Relaxed surfaces of Y3IrTe2 (C2/m)

Miller indices refer to the conventional cell with roughly a = 7.3 Å, b = 12.7 Å, c = 7.5 Å, beta = 109.0°. A slab's termination, or an adsorbate's site, needn't be the most stable one. Unless it was free, the lattice is the bulk crystal's, which may come from another functional.

A (10-1) slab (6 Ir, 12 Te and 18 Y atoms), relaxed in RPBE:
36
Lattice="8.7819 0 0 0 12.8446 0 0 0 21.9212" pbc="T T F"
Te 6.662 6.422 7.457
Te 2.308 2.046 7.666
Te 2.425 6.422 7.72
Te 2.308 10.799 7.666
Y 8.546 0 7.944
Y 4.857 0 7.996
Ir 6.706 2.147 7.992
Y 4.716 4.007 7.963
Y 4.716 8.838 7.963
Ir 6.706 10.698 7.992
Y 0.014 4.164 8.243
Y 0.014 8.681 8.243
Y 6.741 2.339 10.746
Y 6.741 10.506 10.746
Y 1.828 6.422 10.932
Te 0 0 10.961
Te 4.391 0 10.961
Ir 0 4.298 10.961
Te 4.391 4.42 10.961
Y 6.954 6.422 10.989
Te 4.391 8.425 10.961
Ir 0 8.547 10.961
Y 2.041 2.339 11.175
Y 2.041 10.506 11.175
Y 8.768 4.164 13.678
Y 8.768 8.681 13.678
Y 3.925 0 13.925
Ir 2.076 2.147 13.929
Ir 2.076 10.698 13.929
Y 0.236 0 13.977
Y 4.065 4.007 13.958
Y 4.065 8.838 13.958
Te 6.357 6.422 14.201
Te 6.474 2.046 14.255
Te 6.474 10.799 14.255
Te 2.12 6.422 14.465

A (10-1) slab with N added as an adsorbate (6 Ir, 1 N, 12 Te and 18 Y atoms), relaxed in RPBE with the first 22 atoms held:
37
Lattice="8.7819 0 0 0 12.8446 0 0 0 21.9212" pbc="T T F"
Te 6.662 6.422 6.207
Te 2.308 2.046 6.416
Te 2.308 10.799 6.416
Te 2.425 6.422 6.47
Y 4.857 0 6.746
Y 8.546 0 6.694
Ir 6.706 2.147 6.742
Y 4.716 4.007 6.713
Y 4.716 8.838 6.713
Ir 6.706 10.698 6.742
Y 0.014 4.164 6.993
Y 0.014 8.681 6.993
Y 6.741 2.339 9.496
Y 6.741 10.506 9.496
Te 0 0 9.711
Te 4.391 0 9.711
Ir 0 4.298 9.711
Te 4.391 4.42 9.711
Y 1.828 6.422 9.682
Y 6.954 6.422 9.739
Te 4.391 8.425 9.711
Ir 0 8.547 9.711
Y 2.05 2.367 9.9
Y 2.05 10.477 9.899
Y 0.122 4.118 12.449
Y 0.122 8.728 12.449
Ir 2.097 2.063 12.604
Ir 2.097 10.783 12.604
Y 3.978 4.017 12.723
Y 3.979 8.827 12.723
Y 4.152 0 12.753
Y 8.755 -0.001 12.799
Te 6.405 6.423 12.869
Te 6.468 2.169 13.134
Te 6.468 10.676 13.137
N 2.054 0.001 13.324
Te 2.114 6.423 13.315

A (10-1) slab with N added as an adsorbate (6 Ir, 1 N, 12 Te and 18 Y atoms), relaxed in RPBE with the first 22 atoms held:
37
Lattice="8.7819 0 0 0 12.8446 0 0 0 21.9212" pbc="T T F"
Te 6.662 6.422 6.207
Te 2.308 2.046 6.416
Te 2.308 10.799 6.416
Te 2.425 6.422 6.47
Y 4.857 0 6.746
Y 8.546 0 6.694
Ir 6.706 2.147 6.742
Y 4.716 4.007 6.713
Y 4.716 8.838 6.713
Ir 6.706 10.698 6.742
Y 0.014 4.164 6.993
Y 0.014 8.681 6.993
Y 6.741 2.339 9.496
Y 6.741 10.506 9.496
Te 0 0 9.711
Te 4.391 0 9.711
Ir 0 4.298 9.711
Te 4.391 4.42 9.711
Y 1.828 6.422 9.682
Y 6.954 6.422 9.739
Te 4.391 8.425 9.711
Ir 0 8.547 9.711
Y 2.044 2.339 9.929
Y 2.029 10.51 10.185
N 2.137 9.773 12.348
Y 0.121 4.156 12.447
Y 0.157 8.683 12.445
Ir 2.107 2.017 12.635
Y 4.281 0.246 12.71
Y 3.957 4.075 12.736
Y 4.005 8.75 12.74
Y 8.651 0.237 12.752
Te 6.407 6.44 12.885
Te 6.472 10.734 13.003
Ir 2.07 11.708 12.961
Te 6.454 2.365 13.444
Te 2.109 6.421 13.5

A (131) slab (6 Ir, 12 Te and 18 Y atoms), relaxed in RPBE:
36
Lattice="9.7878 0 0 4.2223 11.5763 0 0 0 21.938" pbc="T T F"
Te 8.918 6.714 7.446
Te 6.795 0.914 7.674
Te 4.907 4.707 7.703
Te 12.757 8.621 7.729
Y 0.201 0 7.948
Y 3.517 1.703 8.032
Ir 10.715 2.792 8.026
Y 11.679 5.311 7.973
Y 9.632 9.744 7.955
Ir 7.018 10.551 8.008
Y 7.979 3.756 8.278
Y 5.993 7.822 8.25
Y 10.554 2.998 10.796
Y 7.099 10.332 10.763
Te 10.155 9.629 10.901
Te 0 0 10.969
Te 3.855 1.948 11.037
Ir 7.892 3.917 10.983
Y 5.307 4.947 10.966
Te 2.111 5.788 10.969
Y 8.703 6.63 10.972
Ir 6.118 7.659 10.955
Y 3.456 8.578 11.142
Y 6.911 1.244 11.175
Y 8.017 3.754 13.688
Y 6.031 7.82 13.66
Ir 6.992 1.025 13.93
Ir 3.295 8.784 13.912
Y 10.493 9.873 13.906
Y 9.586 0 13.99
Y 4.378 1.832 13.983
Y 2.331 6.266 13.965
Te 1.253 2.955 14.209
Te 9.103 6.87 14.235
Te 7.215 10.662 14.264
Te 5.093 4.862 14.492

A (131) slab with N added as an adsorbate (6 Ir, 1 N, 12 Te and 18 Y atoms), relaxed in RPBE with the first 22 atoms held:
37
Lattice="9.7878 0 0 4.2223 11.5763 0 0 0 21.938" pbc="T T F"
Te 8.918 6.714 6.196
Te 6.795 0.914 6.424
Te 4.907 4.707 6.453
Te 12.757 8.621 6.479
Y 0.201 0 6.698
Y 11.679 5.311 6.723
Y 9.632 9.744 6.705
Y 3.517 1.703 6.782
Ir 10.715 2.792 6.776
Ir 7.018 10.551 6.758
Y 7.979 3.756 7.028
Y 5.993 7.822 7
Y 10.554 2.998 9.546
Y 7.099 10.332 9.513
Te 0 0 9.719
Ir 7.892 3.917 9.733
Y 5.307 4.947 9.716
Te 2.111 5.788 9.719
Y 8.703 6.63 9.722
Ir 6.118 7.659 9.705
Te 10.155 9.629 9.651
Te 3.855 1.948 9.787
Y 6.89 1.263 9.892
Y 3.462 8.552 9.867
Y 7.912 3.619 12.447
Y 5.91 7.804 12.418
Ir 7.007 0.929 12.607
Ir 3.26 8.831 12.599
Y 4.465 1.86 12.74
Y 2.382 6.29 12.719
Y 10.3 9.75 12.736
Y 0.052 0.075 12.809
Te 1.212 3.005 12.96
Te 9.101 6.807 12.975
Te 7.261 10.644 13.113
Te 5.087 4.857 13.297
N 12.194 10.685 13.303

A (131) slab with N added as an adsorbate (6 Ir, 1 N, 12 Te and 18 Y atoms), relaxed in RPBE with the first 22 atoms held:
37
Lattice="9.7878 0 0 4.2223 11.5763 0 0 0 21.938" pbc="T T F"
Te 8.918 6.714 6.196
Te 6.795 0.914 6.424
Te 4.907 4.707 6.453
Te 12.757 8.621 6.479
Y 0.201 0 6.698
Y 11.679 5.311 6.723
Y 9.632 9.744 6.705
Y 3.517 1.703 6.782
Ir 10.715 2.792 6.776
Ir 7.018 10.551 6.758
Y 7.979 3.756 7.028
Y 5.993 7.822 7
Y 10.554 2.998 9.546
Y 7.099 10.332 9.513
Te 0 0 9.719
Ir 7.892 3.917 9.733
Y 5.307 4.947 9.716
Te 2.111 5.788 9.719
Y 8.703 6.63 9.722
Ir 6.118 7.659 9.705
Te 10.155 9.629 9.651
Te 3.855 1.948 9.787
Y 6.903 1.223 9.927
Y 3.466 8.579 10.051
N 3.649 7.974 12.281
Y 7.903 3.696 12.422
Y 5.879 7.773 12.412
Ir 6.971 0.868 12.641
Y 2.376 6.276 12.723
Y 9.964 9.845 12.675
Y 9.719 0.34 12.779
Y 4.453 1.875 12.753
Ir 12.546 9.694 12.854
Te 1.263 3.149 12.997
Te 9.102 6.846 13.001
Te 7.017 10.719 13.134
Te 5.082 4.866 13.38
